Relaxed structures from a DFT study of the Σ5 (430)/(100)[001] asymmetric tilt grain boundary in diamond-cubic Si

They can include metastable forms and reference structures, such as a clean host or a free molecule. Learned potentials proposed many of the starting structures, and made any amorphous part.

One form of the boundary (Si118), relaxed in r2SCAN:
118
Lattice="5.4442 0 0.0001 -2.7221 13.6106 -0.0013 -1.1639 -0.9199 32.3241" pbc="T T T"
Si 3.401 0.948 0.178
Si 2.036 2.856 0.397
Si 3.398 4.76 0.643
Si 2.044 6.669 0.941
Si 3.398 8.575 1.264
Si 2.042 10.484 1.519
Si -2.034 12.394 1.727
Si 4.777 0.676 2.081
Si 0.689 2.584 2.318
Si -0.696 4.48 2.554
Si 0.655 6.392 2.804
Si -0.683 8.297 3.18
Si 0.671 10.21 3.43
Si -0.661 12.15 3.614
Si 3.438 0.41 4.011
Si 2.057 2.299 4.229
Si 3.4 4.229 4.471
Si 2.008 6.143 4.678
Si 3.382 8.014 5.089
Si 2.052 9.938 5.326
Si -2.031 11.856 5.475
Si 4.744 0.098 5.987
Si 0.714 1.976 6.145
Si -0.598 3.882 6.308
Si 0.682 5.809 6.574
Si -1.158 7.212 7.134
Si -0.731 11.704 7.394
Si 1.086 10.122 7.468
Si 3.302 -0.047 7.946
Si 2.049 1.937 8.1
Si 2.483 5.921 8.123
Si 3.498 3.809 8.199
Si 0.035 8.449 8.719
Si -2.566 11.056 8.761
Si 1.543 12.58 9.923
Si 1.462 7.019 9.954
Si -1.306 9.701 10.147
Si 1.018 2.096 10.213
Si -0.781 3.725 10.224
Si 0.144 5.61 11.332
Si 0.121 11.185 11.31
Si 0.07 0.292 11.395
Si 2.787 8.317 11.429
Si 2.831 2.929 11.515
Si -1.255 6.953 12.728
Si 1.441 9.771 12.713
Si -1.248 12.514 12.708
Si 4.133 1.521 12.848
Si 1.51 4.365 12.809
Si 0.103 2.95 14.103
Si 0.084 8.38 14.067
Si -2.611 11.124 14.061
Si 2.787 0.186 14.192
Si 2.854 5.676 14.186
Si -1.27 9.749 15.436
Si 1.444 1.609 15.504
Si -1.244 4.273 15.508
Si 1.447 7.047 15.477
Si 1.479 12.442 15.482
Si 0.079 0.245 16.842
Si 0.112 5.64 16.847
Si 2.803 8.414 16.816
Si 0.115 11.078 16.82
Si 2.829 2.939 16.888
Si -1.295 7.011 18.138
Si -1.229 12.502 18.132
Si 1.455 9.737 18.221
Si 4.17 1.564 18.263
Si 1.475 4.308 18.257
Si 0.049 8.323 19.515
Si -2.574 11.167 19.476
Si 2.807 0.174 19.616
Si 0.118 2.916 19.611
Si 2.814 5.734 19.596
Si -1.273 9.759 20.809
Si -1.229 4.371 20.895
Si 1.489 12.395 20.929
Si 1.438 1.503 21.014
Si 1.415 7.077 20.992
Si 2.34 8.963 22.1
Si 0.54 10.592 22.111
Si 2.865 2.987 22.177
Si 0.016 0.108 22.401
Si 0.097 5.668 22.371
Si 4.124 1.632 23.563
Si 1.523 4.238 23.605
Si -1.939 8.879 24.125
Si -0.924 6.766 24.201
Si -0.49 10.751 24.224
Si -1.744 12.734 24.378
Si 2.289 0.984 24.93
Si 0.473 2.565 24.856
Si 2.716 5.476 25.19
Si 0.876 6.879 25.75
Si 2.156 8.805 26.016
Si 0.845 10.711 26.179
Si -3.185 12.59 26.337
Si 3.59 0.832 26.849
Si -0.493 2.75 26.998
Si -1.823 4.674 27.235
Si -0.449 6.545 27.646
Si -1.841 8.459 27.853
Si -0.499 10.388 28.095
Si -1.879 12.277 28.313
Si 2.22 0.537 28.71
Si 0.888 2.477 28.894
Si 2.242 4.391 29.144
Si 0.904 6.296 29.52
Si 2.254 8.207 29.77
Si 0.869 10.103 30.006
Si -3.218 12.011 30.243
Si 3.592 0.293 30.597
Si -0.483 2.204 30.805
Si -1.839 4.113 31.06
Si -0.485 6.018 31.383
Si -1.84 7.928 31.681
Si -0.477 9.832 31.927
Si -1.843 11.739 32.146

The cleaved cell (Si12, net moment 0.3 μB), relaxed in r2SCAN:
12
Lattice="2.7221 2.7221 0 -2.7221 2.7221 0 0 0 29.3327" pbc="T T F"
Si 0.986 1.736 7.353
Si -2.641 2.641 8.556
Si -1.296 1.296 9.932
Si 0.079 2.644 11.281
Si -1.283 4.006 12.637
Si -2.646 2.646 13.989
Si -1.285 1.285 15.343
Si 0.078 2.645 16.696
Si -1.283 4.005 18.052
Si -2.657 2.658 19.4
Si -1.28 1.28 20.777
Si -0.375 3.097 21.979
